Relaxed structures from a DFT study of interstitial H near the interface of amorphous Al2O3 on amorphous InGa3Zn2O8

They can include metastable forms and reference structures, such as a clean host or a free molecule. Learned potentials proposed many of the starting structures, and made any amorphous part.

A periodic cell (Al104Ga60HIn20O316Zn40, net moment 1 μB), relaxed in HSE06:
541
Lattice="11 11 0 -11 11 0 0 0 25.3497" pbc="T T T"
Ga -2.631 3.935 0.224
O -3.137 9.363 0.223
O 7.862 9.362 0.22
Ga -2.634 14.943 0.221
O 0.277 9.904 0.281
O 0.27 20.902 0.273
In 2.526 3.899 0.401
In 2.527 14.899 0.406
O -5.388 7.194 0.713
O 5.605 7.192 0.698
Zn -3.464 11.306 0.701
Zn 7.526 11.302 0.698
Zn -7.42 11.684 0.67
Zn 3.592 11.684 0.679
Ga -1.419 9.084 0.924
Ga -5.462 16.24 0.946
Ga 5.538 16.241 0.944
Ga -1.422 20.084 0.923
Ga 3.443 7.335 0.98
Ga 3.434 18.337 0.979
O -2.054 5.489 1.144
O 3.682 5.465 1.117
O -2.056 16.496 1.144
O 3.682 16.469 1.117
In -0.025 6.191 1.235
O 1.514 7.717 1.176
O -5.214 14.187 1.196
O 5.788 14.185 1.198
In -0.026 17.194 1.233
O 1.508 18.72 1.171
O -2.021 2.857 1.6
O -2.025 13.864 1.598
O 0.335 0.993 1.732
Zn -0.072 2.881 1.656
O -7.726 10.126 1.742
O 3.281 10.122 1.746
O 0.337 12 1.74
O -8.036 13.306 1.67
O 2.97 13.308 1.674
Zn -0.077 13.886 1.662
Zn -9.569 9.697 1.884
Zn 1.438 9.69 1.889
O -2.024 10.541 2.142
O 8.972 10.54 2.142
O -4.72 11.355 2.192
O 6.275 11.352 2.195
O 0.738 4.483 2.339
O -1.13 7.797 2.321
O 0.737 15.488 2.341
O -1.128 18.801 2.325
Ga -4.958 13.099 2.613
Ga 6.042 13.098 2.616
O -7.076 7.822 2.746
O -5.016 5.516 2.78
Zn -2.7 6.41 2.77
O 3.929 7.817 2.751
O -5.017 16.518 2.781
Zn -2.699 17.418 2.768
O -3.756 8.001 3.102
O 7.242 8.004 3.096
Ga -0.717 11.386 3.134
Ga 10.281 11.388 3.13
Zn -2.318 3.665 3.283
Ga -5.393 7.293 3.308
Ga 5.609 7.293 3.322
Zn -2.325 14.676 3.278
Ga -7.158 9.885 3.452
Ga 3.848 9.883 3.457
In -3.718 10.008 3.47
In 7.284 10.009 3.474
Ga -8.178 13.025 3.454
Ga 2.824 13.025 3.457
O 0.371 9.843 3.588
O 0.368 20.845 3.589
O 0.944 6.735 3.882
O -3.724 13.447 3.939
O 7.276 13.441 3.943
O -6.351 13.547 3.854
O 4.65 13.546 3.858
Zn -6.23 15.584 3.906
Zn 4.772 15.581 3.905
O 0.946 17.739 3.888
Ga -0.295 8.084 3.954
Ga -0.294 19.088 3.961
Ga 1.255 4.825 4.074
O -8.138 11.364 4.135
O 2.867 11.363 4.137
Ga 1.257 15.83 4.075
O -1.003 1.834 4.284
O -2.316 5.234 4.306
Zn 2.796 7.14 4.291
O -1.001 12.836 4.285
O -2.316 16.242 4.305
Zn 2.802 18.142 4.291
O 5.416 9.75 4.387
O -5.587 9.757 4.381
O 1.756 2.962 4.572
O 1.755 13.963 4.572
O 3.096 5.215 4.662
O 3.098 16.215 4.661
O -8.05 8.924 5.01
O 2.952 8.92 5.01
O -2.385 10.674 4.95
O 8.614 10.67 4.958
O -5.875 7.218 5.136
O 5.133 7.213 5.147
Zn -9.408 10.343 5.114
Zn 1.596 10.343 5.112
Ga -2.702 12.517 5.211
Ga 8.299 12.513 5.217
O -0.984 8.019 5.62
Ga -5.528 13.457 5.56
Ga 5.475 13.456 5.563
O -5.103 15.262 5.62
O 5.898 15.261 5.619
O -0.973 19.026 5.634
O 0.514 4.701 5.814
O 0.518 15.705 5.816
Zn -0.311 2.914 5.868
Zn -0.306 13.916 5.863
Ga -6.394 8.849 5.956
Ga 4.606 8.842 5.962
O -4.366 12.159 6.114
O 6.634 12.156 6.12
In -3.201 4.975 6.21
In -3.202 15.98 6.207
Zn 4.795 5.861 6.422
Zn 4.797 16.866 6.411
O -2.253 2.849 6.503
In 2.429 3.869 6.512
O -2.253 13.854 6.5
In 2.435 14.867 6.511
Zn -0.263 6.342 6.581
Zn -0.257 17.341 6.589
In -1.894 9.569 6.699
In 9.108 9.572 6.712
O 0.582 10.299 6.697
O -6.963 13.447 6.732
O 4.04 13.446 6.735
O 0.581 21.299 6.703
O -6.468 10.439 6.979
O 4.532 10.431 6.982
O -3.915 9.177 7.226
O 7.089 9.173 7.235
Ga -4.701 10.818 7.378
Ga 6.298 10.814 7.381
O 0.956 13.484 7.445
O 0.952 2.48 7.45
O -1.817 5.715 7.467
O 1.332 7.065 7.453
O -1.82 16.724 7.464
O 1.32 18.067 7.486
O -4.7 6.012 7.649
O 3.613 5.087 7.736
O 3.617 16.091 7.73
O -4.698 17.007 7.658
O -6.784 8.045 7.769
O 4.217 8.036 7.773
Ga 0.861 8.752 7.772
Zn -9.507 11.609 7.768
Zn 1.484 11.608 7.769
Ga 0.853 19.759 7.789
O -2.141 11.257 8.094
O 8.857 11.257 8.1
O -0.89 8.806 8.431
Ga -6.567 12.925 8.441
Ga 4.432 12.919 8.445
In -2.961 13.22 8.485
In 8.035 13.21 8.493
O -0.889 19.849 8.478
Zn 2.858 6.693 8.697
Ga -7.14 9.781 8.653
Ga 3.855 9.773 8.655
O -4.882 12.172 8.692
O 6.113 12.162 8.7
Zn 2.869 17.699 8.706
In -4.834 7.824 8.769
In 6.17 7.822 8.778
O -8.959 9.517 8.918
O 2.036 9.507 8.919
O -7.855 11.734 8.875
O 3.142 11.728 8.87
Ga 5.438 15.832 8.939
O -3.887 3.987 9.049
Ga -5.551 15.831 8.954
O -3.875 14.992 9.071
Ga 0.366 2.74 9.221
Zn -2.225 5.117 9.236
Ga 0.376 13.753 9.215
Zn -2.222 16.142 9.238
O -1.354 3.215 9.541
O -1.345 14.228 9.529
O -5.522 9.707 9.615
O 5.47 9.697 9.623
O -6.518 14.299 9.649
O 4.479 14.297 9.648
O 0.257 0.876 9.706
O 0.262 11.883 9.691
Ga -1.411 10.974 9.802
Ga 9.59 10.952 9.806
O 1.598 3.95 9.861
Ga -1.514 7.897 9.882
O 1.604 14.961 9.857
Ga -1.504 18.919 9.929
O -6.152 6.295 9.961
O 4.868 6.295 9.972
O -3.232 7.304 9.957
O -3.222 18.317 9.971
O -0.947 6.233 10.368
Zn -9.067 11.044 10.361
Zn 1.937 11.05 10.36
O -0.935 17.247 10.372
O 2.102 6.896 10.626
Zn 6.283 11.243 10.566
Zn -4.71 11.255 10.557
O -2.785 12.041 10.568
O 8.211 12.02 10.574
O 2.115 17.915 10.651
Ga 3.08 3.347 10.835
Ga 3.079 14.349 10.833
O -1.221 9.473 10.94
O -1.214 20.484 10.998
In 0.714 5.394 11.199
In 0.729 16.417 11.21
O -8.014 9.8 11.346
O 2.978 9.797 11.345
O -8.552 12.745 11.518
O 2.455 12.744 11.514
In -1.846 2.6 11.69
Zn -3.177 6.304 11.73
In -1.834 13.642 11.662
Zn -3.165 17.329 11.746
Ga 4.443 6.36 11.771
Ga 4.422 17.361 11.764
Ga 2.2 8.269 11.881
Ga 2.2 19.287 11.916
O 3.583 4.654 12.046
O 3.562 15.658 12.05
O -0.027 3.547 12.075
O -2.823 4.444 12.14
O -5.665 12.018 12.077
O 5.324 11.998 12.086
O -0.026 14.597 12.066
O -2.825 15.465 12.142
O -4.936 6.903 12.41
O 6.075 6.919 12.424
Zn -7.316 11.155 12.534
Zn 3.689 11.117 12.561
O -0.703 1.059 12.821
Ga 1.075 1.531 12.801
Ga -1.152 9.08 12.778
O -0.676 12.107 12.763
Ga 1.108 12.527 12.805
O -2.513 7.837 12.936
Ga -1.143 20.113 12.857
O 3.492 7.463 12.979
O 0.623 8.316 12.958
O 3.494 18.464 12.993
O -2.501 18.856 12.971
O 0.63 19.338 13.005
O 0.686 5.639 13.294
O 0.676 16.666 13.316
Ga 6.194 12.837 13.43
Ga -4.793 12.859 13.417
O 1.98 11.048 13.542
O -9.016 11.059 13.522
Ga -4.263 8.222 13.55
Ga 6.744 8.246 13.559
O -2.948 13.099 13.612
O 8.038 13.101 13.629
O 5.991 14.645 13.69
O -4.99 14.66 13.706
Al -3.181 4.079 13.831
Al 0.151 4.063 13.842
Zn 4.131 4.134 13.784
O -4.442 10.016 13.803
O 6.564 10.036 13.812
Al -3.167 15.105 13.835
Al 0.15 15.078 13.833
Zn 4.121 15.124 13.783
O 1.371 2.793 14.043
O 1.371 13.806 14.036
Al 0.73 7.067 14.257
O -1.305 10.06 14.32
Al 0.721 18.081 14.297
O 9.716 10.03 14.447
Ga -1.518 11.984 14.504
O -1.465 4.046 14.596
Ga 9.448 11.946 14.584
O -1.464 15.04 14.59
O -3.512 5.588 14.796
Al -7.241 7.499 14.831
Al 3.754 7.503 14.822
O -3.495 16.614 14.806
O 4.215 5.71 15.021
O 4.204 16.696 15.028
O -5.234 7.599 15.099
O 5.783 7.616 15.106
O -7.595 9.305 15.107
O 3.389 9.295 15.111
O -5.474 12.362 15.125
O 5.524 12.353 15.14
Al -8.957 10.478 15.157
Al 2.018 10.462 15.185
O 2.106 6.816 15.273
O -0.667 7.298 15.262
Al -4.553 10.831 15.322
Al 6.486 10.838 15.349
O 2.108 17.823 15.295
O -0.657 18.299 15.339
O 3.322 3.438 15.518
O 3.312 14.427 15.527
Al -5.122 5.777 15.639
Al -5.114 16.8 15.637
Al -2.199 6.467 15.69
Al -2.216 17.509 15.74
Al 1.503 2.52 15.819
Al -1.067 9.028 15.813
O -0.45 12.917 15.841
Al 1.507 13.521 15.817
O -0.436 1.92 15.872
O 0.846 4.302 15.872
Al 2.546 5.139 15.862
O -2.949 11.431 15.909
O 8.081 11.379 15.925
O 0.841 15.298 15.881
Al 2.546 16.136 15.865
O -2.733 8.168 16.028
O 0.666 9.642 16.05
Al -1.026 20.008 15.952
O 0.71 20.663 16.039
O -8.672 11.963 16.054
O 2.307 11.958 16.06
O -2.711 19.228 16.104
Al -6.176 13.711 16.178
Al 4.815 13.692 16.187
Al -1.14 3.579 16.382
Al -1.131 14.583 16.373
O -5.226 9.79 16.537
O 5.756 9.8 16.544
H -2.032 10.391 16.526
O -5.144 15.138 16.494
O 5.852 15.116 16.496
Al -4.376 8.19 16.738
Al 6.616 8.217 16.756
Al -6.895 9.348 16.752
Al 4.09 9.346 16.76
O -1.95 5.197 16.929
O -1.945 16.198 16.934
O -2.834 2.884 16.961
O -6.897 7.639 17.024
O 4.118 7.633 17.026
O -2.839 13.896 16.96
O -4.277 6.359 17.191
O -4.251 17.377 17.186
Al -3.619 4.433 17.364
Al -3.617 15.448 17.361
Al 8.048 12.225 17.484
Al -2.953 12.257 17.52
O 2.652 5.298 17.607
O -8.047 10.204 17.645
O 2.914 10.188 17.636
O 2.647 16.304 17.61
O 4.378 12.935 17.677
O -6.602 12.951 17.669
O 1.632 2.581 17.77
Al 1.151 9.606 17.808
O 1.624 13.582 17.773
Al 1.203 20.633 17.77
Al -8.233 12.035 17.913
Al 2.745 12.017 17.925
O -0.725 20.133 18.105
O -0.584 3.488 18.196
Al 2.948 6.965 18.156
O 1.501 7.939 18.244
O -0.589 14.486 18.193
Al 2.931 17.974 18.152
O 1.48 18.968 18.237
O -0.642 9.115 18.319
O -4.374 11.625 18.339
O 6.625 11.625 18.339
Al 1.278 15.344 18.349
Al 1.279 4.347 18.355
Al 0.02 1.822 18.532
O -4.057 8.534 18.46
O 6.924 8.537 18.483
O 9.46 11.838 18.479
O -1.55 11.853 18.515
O 0.216 5.738 18.63
O -10.011 11.226 18.579
O 0.986 11.239 18.597
Al 0.022 12.826 18.554
O 0.215 16.742 18.603
Al -3.655 6.833 18.938
Al -3.657 17.841 18.944
Al -1.441 5.07 18.971
Al -0.151 7.45 19.007
Al -1.443 16.073 18.954
Al -0.159 18.45 18.96
O -3.399 4.778 19.089
O -1.916 6.859 19.105
O -3.395 15.791 19.086
O -1.911 17.878 19.084
Al 5.217 12.55 19.221
Al -5.776 12.56 19.22
Al 9.557 10.272 19.338
Al -4.526 10.059 19.386
Al 6.464 10.066 19.405
Al -1.44 10.283 19.395
O -6.183 9.359 19.641
O 4.796 9.364 19.637
O -7.513 11.941 19.667
O 3.48 11.926 19.678
O 3.57 6.788 19.78
O 3.551 17.802 19.774
O 1.988 4.25 20.076
O -4.947 6.444 20.095
O 6.061 6.444 20.106
O -4.937 13.912 20.135
O 6.041 13.914 20.138
O 1.979 15.259 20.074
O 0.576 1.912 20.244
O -2.952 10.093 20.233
O 8.065 10.1 20.217
O 0.574 12.926 20.262
Al -9.913 11.163 20.47
Al 1.073 11.176 20.497
Al -4.76 15.701 20.531
Al 6.235 15.703 20.525
Al -6 7.838 20.631
Al 4.998 7.84 20.623
O 2.164 9.746 20.601
O -8.801 9.752 20.592
O -5.202 11.467 20.626
O 5.811 11.467 20.628
O -1.124 4.696 20.695
O 0.274 7.49 20.725
Al -7.121 10.477 20.673
Al 3.845 10.455 20.681
O -1.126 15.711 20.678
O 0.276 18.51 20.678
Al 3.042 5.497 20.831
O -0.492 10.405 20.834
Al 3.033 16.507 20.826
O -0.46 21.339 20.765
Al 1.407 3.037 21.247
Al 1.407 14.052 21.257
O 4.466 4.593 21.394
O 4.458 15.612 21.397
Al 1.809 8.155 21.55
Al -4.334 12.814 21.486
Al 6.659 12.821 21.482
Al 0.132 16.839 21.531
Al 1.818 19.16 21.53
Al 0.145 5.817 21.557
O -4.66 8.6 21.6
O 6.342 8.625 21.57
O 1.909 6.253 21.94
O -7.317 8.203 21.877
O 3.681 8.226 21.873
Al -3.298 9.576 21.895
Al 7.706 9.592 21.879
O 1.887 17.263 21.924
O -3.732 4.884 22.036
O -2.66 13.352 21.979
O 8.334 13.354 21.972
O -3.724 15.88 22.036
Al -2.053 4.214 22.149
Al -2.038 15.222 22.147
O -9.902 11.415 22.266
O 1.111 11.426 22.293
O -8.22 13.444 22.253
O 2.78 13.465 22.265
O 0.527 3.993 22.4
O 0.503 14.999 22.398
O -6.996 10.931 22.482
O 4.003 10.94 22.481
Al -0.281 10.202 22.618
Al -0.282 21.189 22.582
O -1.813 9.063 22.727
Al -6.775 14.382 22.66
Al 4.228 14.398 22.664
O -1.811 20.068 22.708
O -1.122 6.025 22.791
O -3.804 11.108 22.846
O 7.199 11.111 22.845
O -5.289 13.446 22.847
O 5.711 13.454 22.848
O -1.131 17.046 22.764
O 0.907 8.846 23.05
Al -8.431 11.82 23.038
O 0.905 19.841 23.033
Al 2.582 11.839 23.054
Al -4.348 5.778 23.443
O -5.915 6.407 23.435
O 5.088 6.415 23.406
Al -4.348 16.778 23.438
Al -1.667 7.478 23.547
Al -6.705 7.927 23.478
Al 4.291 7.929 23.473
Al -5.535 10.817 23.517
Al 5.468 10.819 23.509
Al -2.474 12.367 23.466
Al 8.528 12.375 23.463
Al -1.672 18.487 23.539
O -1.678 3.757 23.939
O -0.972 11.489 23.888
O 10.03 11.486 23.864
O -1.676 14.781 23.944
O -3.34 7.118 24.031
O -3.343 18.123 24.023
Al 0.086 3.975 24.066
O -5.534 9.155 24.137
O 5.467 9.156 24.126
Al 0.089 14.978 24.07
O -6.888 14.485 24.417
O 4.115 14.489 24.423
O -8.037 8.036 24.631
O 2.966 8.033 24.633
O -8.853 11.554 24.689
O 2.157 11.566 24.704
O -4.302 4.594 24.83
Al 1.131 8.4 24.785
Al -5.235 13.589 24.769
Al 5.767 13.59 24.77
O -4.306 15.599 24.829
Al 1.127 19.401 24.775
O -5.831 11.864 24.903
O 5.173 11.862 24.9
O -3.42 12.91 24.867
O 7.581 12.908 24.868
O 0.967 5.154 25.013
O -0.655 7.712 24.989
Al 6.649 8.198 25.048
O 0.971 16.159 25.013
O -0.66 18.713 24.981
O 0.563 2.6 25.066
Al -4.348 8.196 25.054
O 0.565 13.605 25.073
Al 0.438 0.757 25.215
Al 0.446 11.763 25.229
